Relaxed structures: amorphous Ti54Hf24Zr17Si5 oxide

A learned potential made each cell by melting and quenching, and DFT then relaxed it at 0 K.

A cell of the glass, with its volume free (Hf8O68Si2Ti18Zr6), relaxed in r2SCAN+rVV10:
102
Lattice="10.6273 0 0 0 10.6273 0 0 0 10.6273" pbc="T T T"
O 3.937 2.739 0.137
O 1.078 2.182 0.192
O 2.509 0.16 0.359
O 9.173 2.543 0.418
O 0.024 4.901 0.471
Si 6.57 5.46 0.481
O 6.286 1.758 0.656
O 8.187 0.005 0.993
O 8.105 5.452 1.034
O 10.08 7.271 1.306
Ti 8.879 8.826 1.256
Zr 3.395 9.222 1.338
Hf 10.12 0.922 1.386
Si 9.635 5.721 1.442
O 1.926 6.568 1.4
O 5.552 9.185 1.351
Ti 6.438 0.213 1.496
Zr 2.837 1.983 1.604
Ti 3.507 5.556 1.745
O 5.635 5.076 1.759
O 10.247 9.615 1.998
O 2.45 4.031 2.144
O 4.201 0.505 2.25
O 4.218 7.268 2.321
O 1.207 1.099 2.486
O 7.763 8.366 2.645
O 2.073 8.819 2.821
Ti 5.751 7.984 2.901
O 9.883 5.566 3.035
Ti 0.959 7.477 3.041
O 6.744 0.44 3.226
O 9.503 1.383 3.299
O 4.134 4.894 3.743
Zr 6.157 4.503 3.828
O 6.649 6.586 3.81
O 3.02 2.243 3.939
O 5.862 2.535 4.121
O 8.227 3.586 4.056
Ti 2.558 4.068 4.129
Zr 4.796 0.852 4.208
O 0.632 3.554 4.177
O 1.85 6.35 4.152
O 5.131 9.129 4.188
Hf 0.716 1.501 4.379
O 10.302 8.102 4.518
Hf 7.91 1.4 4.601
Ti 9.653 4.519 4.573
Zr 8.227 7.723 4.664
O 8.537 9.832 5.015
O 1.092 10.248 5.087
O 8.889 5.93 5.545
O 6.321 0.443 5.692
O 6.227 4.684 5.788
O 3.924 0.185 5.913
O 9.769 1.175 5.857
O 4.503 6.877 5.89
Ti 10.133 9.562 5.856
O 2.439 4.523 6.011
O 1.723 1.84 6.236
O 6.843 7.932 6.168
Zr 2.386 6.69 6.278
Hf 4.978 8.932 6.273
O 7.653 2.401 6.443
O 10.129 3.848 6.481
O 2.889 8.7 6.583
O 0.509 6.604 6.725
Ti 2.251 10.497 6.71
Ti 5.88 6.009 6.871
Ti 9.289 2.288 7.306
Ti 1.644 3.357 7.271
O 9.114 8.574 7.323
Ti 6.556 1.057 7.452
Hf 9.594 5.636 7.574
O 0.52 9.934 7.58
O 7.615 6.218 7.922
O 6.253 9.943 7.94
O 5.302 7.76 8.082
O 4.933 5.188 8.212
O 3.052 3.169 8.306
O 2.75 0.388 8.365
O 0.341 2.111 8.438
O 2.687 6.55 8.407
Hf 7.352 8.188 8.364
O 8.174 1.169 8.508
O 5.734 2.266 8.563
O 0.79 4.629 8.713
O 8.935 3.736 8.769
Ti 10.296 8.856 8.984
O 10.128 6.823 9.14
Ti 4.503 3.6 9.314
Ti 4.359 6.822 9.361
Ti 1.408 0.672 9.543
O 1.181 8.438 9.831
Hf 7.486 2.53 9.931
Ti 10.535 3.403 9.898
O 8.546 8.677 9.939
Hf 1.346 6.439 9.966
O 6.409 4.205 10.093
O 10.436 10.557 10.081
O 6.159 6.817 10.349
O 3.625 8.095 10.359
O 3.663 5.316 10.521

A cell of the glass, with its volume free (Hf8O66SiTi18Zr6), relaxed in r2SCAN+rVV10:
99
Lattice="10.5772 0 0 0 10.5772 0 0 0 10.5772" pbc="T T T"
Ti 4.476 3.928 0.086
O 0.174 2.381 0.224
Ti 0.458 0.299 0.334
O 8.563 3.994 0.269
O 10.369 9.15 0.372
O 5.407 5.565 0.461
O 7.231 7.638 0.456
O 1.615 6.947 0.559
Zr 7.48 5.68 0.811
Ti 1.84 3.289 1.079
Hf 3.699 10.314 1.123
O 0.528 4.658 1.152
O 3.184 4.701 1.232
O 2.033 1.012 1.333
O 5.003 2.475 1.28
Hf 3.587 6.732 1.293
Zr 7.568 9.315 1.256
O 5.782 10.268 1.341
Ti 9.202 2.464 1.364
O 7.436 1.794 1.566
O 9.79 0.573 1.774
O 3.143 8.672 2.04
O 9.008 6.106 2.143
Ti 0.423 6.326 2.193
O 6.848 4.619 2.54
O 5.086 6.843 2.646
O 2.132 3.014 2.815
O 9.47 3.178 2.934
O 2.239 6.532 2.945
Hf 6.144 2.619 3.022
O 0.22 8.045 3.009
O 8.384 8.961 2.994
O 3.847 0.486 3.058
Ti 2.116 1.254 3.369
O 1.248 10.102 3.504
Ti 9.88 9.743 3.579
Ti 2.043 8.272 3.67
O 0.119 5.433 3.809
Zr 8.59 4.993 3.902
Ti 5.476 5.72 3.916
O 4.978 3.879 4.173
O 8.52 0.67 4.379
O 0.569 1.808 4.421
O 7.545 3.154 4.456
O 5.738 1.327 4.663
O 7.103 6.343 4.652
Ti 9.448 2.306 4.858
O 3.382 8.945 4.939
Ti 4.237 10.53 5.036
O 2.834 1.197 5.179
O 4.598 6.561 5.291
O 1.661 7.279 5.322
O 6.107 9.242 5.259
O 9.815 9.289 5.382
O 9.601 4.008 5.486
Zr 0.783 5.332 5.729
Zr 7.192 0.297 5.812
Ti 5.735 3.19 5.9
Ti 6.201 7.54 5.996
Ti 1.316 1.619 6.326
O 10.027 1.385 6.538
O 1.457 3.463 6.463
O 9.907 6.332 6.473
Ti 3.108 7.304 6.536
O 6.554 4.605 6.712
O 6.947 2.058 6.893
O 4.306 3.133 6.872
O 1.394 10.283 6.922
O 4.528 10.564 6.867
O 2.548 5.662 6.978
Ti 10.224 9.855 7.015
O 7.537 7.73 7.12
O 4.982 7.415 7.525
O 8.277 10.357 7.517
O 2.351 1.663 7.98
Hf 2.789 3.741 8.064
Hf 8.895 6.658 8.085
O 2.505 8.304 8.05
O 10.154 8.366 8.167
Zr 7.385 3.708 8.305
O 9.207 4.533 8.312
Hf 3.135 10.398 8.285
Si 8.601 0.464 8.953
O 1.201 4.577 9.043
O 4.145 5.077 8.989
O 10.196 0.37 9.114
O 7.099 5.796 9.129
Ti 5.218 6.556 9.184
O 8.011 1.922 9.286
O 5.859 3.126 9.568
Hf 0.982 8.103 9.696
O 4.486 0.393 9.792
Ti 10.29 4.628 9.921
O 9.91 6.464 9.906
O 7.642 10.298 10.039
O 2.998 2.968 10.075
O 2.07 9.874 10.103
O 4.298 7.735 10.218
Hf 6.206 1.333 10.478

A cell of the glass, with its volume free (Hf8O66Si2Ti18Zr5), relaxed in r2SCAN+rVV10:
99
Lattice="10.4324 0 0 0 10.4324 0 0 0 10.4324" pbc="T T T"
O 6.537 6.853 0.051
Hf 7.218 9.921 0.187
O 0.955 1.285 0.314
O 8.633 2.752 0.476
Hf 0.34 9.594 0.462
O 3.368 2.518 0.551
O 2.72 9.888 0.648
O 3.702 7.364 0.694
O 8.835 5.95 0.934
O 8.562 8.574 0.983
Si 6.982 2.791 1.08
Ti 9.573 4.276 1.319
Ti 1.997 6.569 1.363
O 6.95 1.153 1.505
O 0.977 4.999 1.476
O 1.03 7.979 1.529
Ti 4.336 9.057 1.559
Ti 3.886 3.887 1.67
Hf 2.426 1.132 1.912
Hf 7.377 7.193 1.966
O 6.237 8.99 1.999
O 7.615 4.039 2.056
O 4.384 0.387 2.208
O 5.472 3.175 2.167
O 0.5 10.431 2.337
O 3.241 5.454 2.578
O 2.487 3.003 2.749
O 10.04 3.782 3.046
O 5.9 6.021 2.956
O 3.802 8.095 3.091
Ti 6.124 0.628 3.326
Ti 1.277 4.475 3.338
O 1.122 6.281 3.665
O 8.283 7.048 3.671
Ti 4.305 6.56 3.819
O 2.319 0.387 3.913
Hf 6.558 4.218 3.854
O 6.977 2.221 4.067
Ti 0.568 10.17 4.116
O 7.448 10.26 4.252
O 10.037 1.194 4.535
O 4.863 0.586 4.687
O 4.767 4.242 4.716
O 10.184 8.524 4.667
Si 8.913 7.507 5.055
O 1.657 3.967 5.155
Ti 8.164 1.329 5.273
O 3.181 6.181 5.344
O 5.314 7.422 5.287
Hf 1.255 7.014 5.514
Ti 3.356 0.371 5.598
O 7.239 5.086 5.598
O 2.64 8.62 5.617
O 9.718 6.235 5.735
O 9.062 2.939 5.786
O 1.177 0.208 6.135
Hf 0.693 2.345 6.066
O 7.76 7.941 6.128
O 2.912 2.071 6.172
Zr 3.546 4.228 6.302
O 6.813 1.295 6.569
Ti 4.002 7.811 6.606
Ti 6.402 6.455 6.653
O 8.862 10.327 6.699
Zr 8.887 4.66 7.004
O 0.366 8.258 7.098
O 4.283 9.84 7.052
O 0.352 3.917 7.286
O 1.733 6.173 7.332
Zr 6.932 9.664 7.305
O 4.654 5.886 7.372
Ti 0.093 10.08 7.46
O 5.189 3.365 7.655
O 5.718 7.955 7.745
O 0.191 1.526 8.011
O 7.45 5.908 8.051
Ti 6.647 2.321 8.217
O 8.205 3.139 8.266
O 2.747 3.908 8.341
O 3.276 7.931 8.497
O 9.871 5.787 8.551
Ti 1.331 7.596 8.575
O 3.907 1.403 8.842
Ti 1.082 4.764 8.785
O 6.697 0.563 8.913
O 7.802 8.783 8.898
O 1.436 9.677 8.922
Hf 3.527 9.976 9.1
Ti 4.134 3.132 9.308
Zr 4.774 6.7 9.562
Zr 8.547 6.981 9.557
O 10.29 8.035 9.641
Ti 10.017 1.936 9.76
O 1.762 6.213 9.868
O 0.222 3.725 10.037
O 9.166 0.27 10.092
O 6.138 2.908 10.077
O 5.137 9.299 10.167
O 4.298 4.834 10.427

A cell of the glass, with its volume free (Hf8O68Si2Ti18Zr6), relaxed in r2SCAN+rVV10:
102
Lattice="10.7568 0 0 0 10.7568 0 0 0 10.7568" pbc="T T T"
Ti 10.036 8.048 0.159
Ti 6.022 3.745 0.343
O 9.307 9.582 0.46
O 1.04 8.461 0.63
O 2.931 1.007 0.871
O 7.684 3.292 0.942
O 2.555 3.607 0.901
Ti 1.792 10.239 0.982
O 5.28 10.183 0.991
Si 9.074 2.498 1.136
O 10.379 3.538 1.326
O 6.324 7.767 1.303
Ti 0.481 5.336 1.487
O 2.279 6.349 1.502
O 4.998 4.436 1.615
Ti 7.836 6.988 1.726
O 10.004 6.629 1.759
O 0.67 0.585 1.995
Hf 1.747 2.319 2.3
Ti 3.426 4.978 2.324
Ti 4.576 0.1 2.44
O 8.814 1.426 2.373
O 2.877 9.461 2.384
O 7.469 5.514 2.635
O 5.884 1.39 2.694
O 1.541 4.483 2.958
O 8.26 8.11 3.212
O 3.247 1.516 3.345
Ti 2.571 7.833 3.323
O 3.902 6.489 3.363
O 0.99 7.223 3.7
Hf 10.143 0.743 3.78
Ti 7.237 1.764 3.811
O 0.456 2.484 3.85
O 8.32 3.278 3.871
O 3.923 4.069 3.937
O 10.598 9.626 3.891
O 5.243 9.754 3.863
Ti 8.113 4.96 4.235
Hf 9.981 7.914 4.497
Ti 6.847 8.682 4.455
O 6.011 7.212 4.626
O 9.82 5.624 4.713
O 8.248 0.527 4.786
Zr 0.834 4.348 5.035
Zr 4.004 2.36 5.111
O 2.982 8.306 5.097
O 6.084 2.206 5.202
Zr 4.723 5.608 5.154
O 6.665 4.845 5.324
O 2.252 5.611 5.652
O 8.284 8.468 5.695
Ti 4.287 9.59 5.711
O 10.515 1.086 5.809
O 3.857 0.487 5.856
O 2.121 2.705 5.853
O 6.07 9.4 6.247
O 0.119 8.163 6.359
O 8.28 2.844 6.521
O 4.639 3.862 6.516
Ti 8.919 1.197 6.726
Ti 6.511 3.391 6.805
O 0.135 3.776 6.852
O 4.435 6.598 6.874
Hf 2.418 7.181 6.96
Ti 1.017 1.858 7.095
O 3.666 9.034 7.423
O 1.654 0.225 7.464
Hf 7.343 8.759 7.608
Si 10.254 7.562 7.734
O 0.426 6.242 7.792
O 8.675 7.062 7.76
O 6.698 4.893 7.902
O 8.549 10.405 7.856
O 6.352 1.904 7.998
O 10.114 1.613 8.147
O 2.778 5.891 8.625
O 1.712 8.264 8.604
Zr 0.366 4.45 8.734
Hf 4.894 5.705 8.726
Ti 2.58 9.948 8.65
O 6.295 7.432 8.811
O 3.854 0.776 8.944
O 1.699 2.827 8.856
O 10.118 8.562 9.047
Ti 7.909 5.801 9.137
O 9.197 4.574 9.193
O 6.359 9.901 9.211
Ti 5.658 0.867 9.251
Zr 9.896 0.043 9.521
O 4.504 3.929 9.614
O 1.128 10.675 9.966
Hf 3.254 2.46 10.104
O 6.538 5.305 10.296
Zr 2.378 7.153 10.29
O 3.349 9.138 10.338
O 0.663 5.763 10.432
O 4.354 6.793 10.398
Hf 5.388 8.565 10.508
O 9.349 1.565 10.61
O 8.483 6.961 10.596
O 5.419 1.954 10.689

A cell of the glass, with its volume free (Hf8O66SiTi18Zr6), relaxed in r2SCAN+rVV10:
99
Lattice="10.4693 0 0 0 10.4693 0 0 0 10.4693" pbc="T T T"
Ti 7.94 2.567 0.019
Hf 2.479 5.718 0.066
Zr 10.184 7.492 0.06
O 6.108 6.177 0.201
O 1.176 8.903 0.208
O 3.974 4.422 0.348
O 8.273 8.232 0.343
O 3.296 9.958 0.445
O 5.518 1.153 0.529
O 2.494 2.051 0.728
O 6.77 3.897 0.904
O 0.57 5.747 0.919
Hf 1.279 0.41 0.953
Ti 4.972 9.584 1.058
O 9.664 10.442 1.133
O 7.916 2.019 1.934
O 2.99 6.152 1.997
O 6.955 9.946 1.968
O 4.915 8.089 2.062
O 9.946 7.828 2.181
Ti 8.154 8.59 2.216
Ti 6.082 1.193 2.311
O 0.251 1.936 2.255
O 8.72 4.95 2.485
Ti 9.243 0.911 2.586
Ti 0.06 5.125 2.644
O 4.587 0.14 2.706
Ti 6.912 4.409 2.746
O 1.657 4.059 2.877
O 1.361 10.148 2.895
O 5.567 2.865 2.983
O 5.397 5.364 2.955
Ti 3.959 7.061 3.189
Zr 3.722 3.976 3.272
O 7.411 7.416 3.436
O 3.006 1.965 3.609
O 9.02 9.726 3.681
Zr 0.499 8.443 3.845
O 0.647 6.357 3.901
O 2.715 8.319 3.885
Zr 1.056 2.328 4.14
Hf 3.094 10.411 4.064
O 6.687 0.913 4.23
O 10.313 4.078 4.5
O 3.223 5.624 4.544
O 9.531 1.556 4.646
O 7.337 3.806 4.565
O 5.19 7.128 4.938
Si 6.805 7.439 4.944
Ti 6.108 2.43 5.135
O 4.579 3.558 5.14
Ti 1.39 5.235 5.309
O 1.538 0.609 5.371
Hf 8.17 0.085 5.572
O 2.087 3.548 5.566
O 6.922 8.909 5.623
O 4.293 10.026 5.576
O 10.206 8.305 5.671
Hf 8.938 3.321 5.814
O 7.568 6.372 5.922
O 7.579 1.938 6.294
Ti 3.863 6.436 6.277
O 2.126 6.926 6.277
O 5.181 1.955 6.798
Ti 3.698 3.127 6.843
O 0.301 5.395 6.812
Ti 5.144 9.422 6.969
O 9.296 0.04 7.235
Zr 0.803 0.658 7.326
O 10.342 2.73 7.27
O 3.709 4.964 7.262
Hf 0.394 7.455 7.378
O 2.423 1.995 7.541
O 8.401 4.297 7.478
O 4.53 7.742 7.531
O 1.591 9.225 7.628
O 6.673 10.338 7.618
Ti 7.69 5.988 7.716
O 7.23 7.748 8.276
O 6.026 5.515 8.364
O 4.169 10.236 8.359
Ti 10.173 4.218 8.456
Zr 5.694 1.28 8.841
O 9.418 6.098 8.79
O 9.806 8.572 8.773
O 4.226 2.866 8.908
Hf 8.059 9.474 9.025
O 1.489 6.981 9.136
O 6.703 3.067 9.153
O 1.519 4.153 9.32
Hf 2.702 8.842 9.269
O 1.166 0.932 9.386
Ti 5.656 7.279 9.399
Ti 2.43 2.508 9.495
O 7.768 0.897 9.708
O 9.421 3.391 9.936
Ti 5.608 4.429 9.997
O 3.811 7.25 9.956
O 5.954 9.091 9.981

A cell of the glass, with its volume free (Hf8O66Si2Ti18Zr5), relaxed in r2SCAN+rVV10:
99
Lattice="10.5482 0 0 0 10.5482 0 0 0 10.5482" pbc="T T T"
O 4.576 10.469 0.095
Hf 7.628 3.614 0.361
Ti 4.086 7.749 0.431
O 10.057 9.3 0.363
Zr 10.354 0.843 0.605
Ti 3.24 4.408 0.598
Si 6.047 9.925 0.582
O 0.453 6.553 0.773
O 8.678 1.891 0.91
O 3.397 2.465 0.929
Hf 1.196 8.368 1.198
O 1.693 0.007 1.362
O 6.956 5.22 1.4
O 5.687 8.521 1.379
Hf 0.139 4.421 1.538
O 6.91 0.053 1.77
O 0.878 2.468 2.029
O 2.052 4.895 2.04
O 2.995 7.555 2.148
Ti 2.378 1.518 2.178
O 6.549 2.849 2.167
O 4.429 4.871 2.231
O 9.064 3.532 2.577
O 9.78 0.363 2.755
Hf 8.004 1.557 2.828
Ti 6.139 4.521 2.792
O 8.008 7.89 2.804
O 10.112 5.555 3.135
O 0.202 8.27 3.08
Ti 6.513 9.17 3.17
Zr 3.134 5.97 3.476
O 4.842 9.892 3.517
O 3.408 1.661 3.726
Ti 9.336 7.192 3.701
O 1.72 10.279 4.007
Ti 10.516 9.914 4.064
O 7.405 0.008 4.168
O 7.416 5.179 4.175
Ti 9.065 4.263 4.313
O 8.356 2.445 4.636
O 5.432 3.482 4.611
O 2.581 4.244 4.617
O 4.941 6.121 4.632
Ti 3.465 10.422 4.579
O 6.628 8.296 4.862
O 2.029 6.702 5.106
O 9.298 8.541 5.142
O 10.449 3.439 5.341
O 3.782 8.617 5.438
O 9.722 0.369 5.466
O 9.795 6.052 5.481
Zr 3.714 2.923 5.628
Ti 6.269 4.666 5.778
Ti 5.341 7.453 5.876
Zr 1.166 4.931 6.012
Hf 7.794 9.779 6.016
O 3.316 0.903 6.118
Ti 9.41 1.965 6.195
O 7.932 4.024 6.475
Ti 2.578 7.829 6.636
O 1.11 9.045 6.588
O 6.362 6.252 6.9
Hf 10.063 7.586 6.897
O 7.83 1.061 6.993
O 4.992 4.078 7.002
O 6.108 9.084 7.046
O 2.369 3.684 7.087
O 0.483 1.639 7.241
O 3.939 6.751 7.277
O 1.234 6.468 7.472
Ti 1.912 0.114 7.676
O 8.961 9.143 7.692
O 10.474 4.221 7.932
O 3.32 9.403 7.91
Ti 8.401 4.524 8.148
O 9.049 6.253 8.139
O 5.464 0.858 8.239
Ti 1.173 2.891 8.495
Ti 5.14 9.498 8.491
Hf 5.061 5.567 8.624
O 2.683 1.527 8.66
Ti 7.419 1.155 8.885
O 8.353 2.8 8.887
O 0.013 7.941 8.975
O 0.793 10.265 8.998
O 6.874 4.861 9.228
Si 9.872 9.445 9.178
O 9.047 0.346 9.429
Zr 0.228 5.951 9.391
O 5.162 7.82 9.363
O 4.275 3.839 9.529
Hf 4.402 1.825 9.72
O 6.812 9.866 9.704
O 0.472 2.301 10
O 1.672 4.517 10.062
O 6.365 2.131 10.178
O 2.579 8.347 10.307
O 9.414 4.665 10.475
O 4.024 5.989 10.457
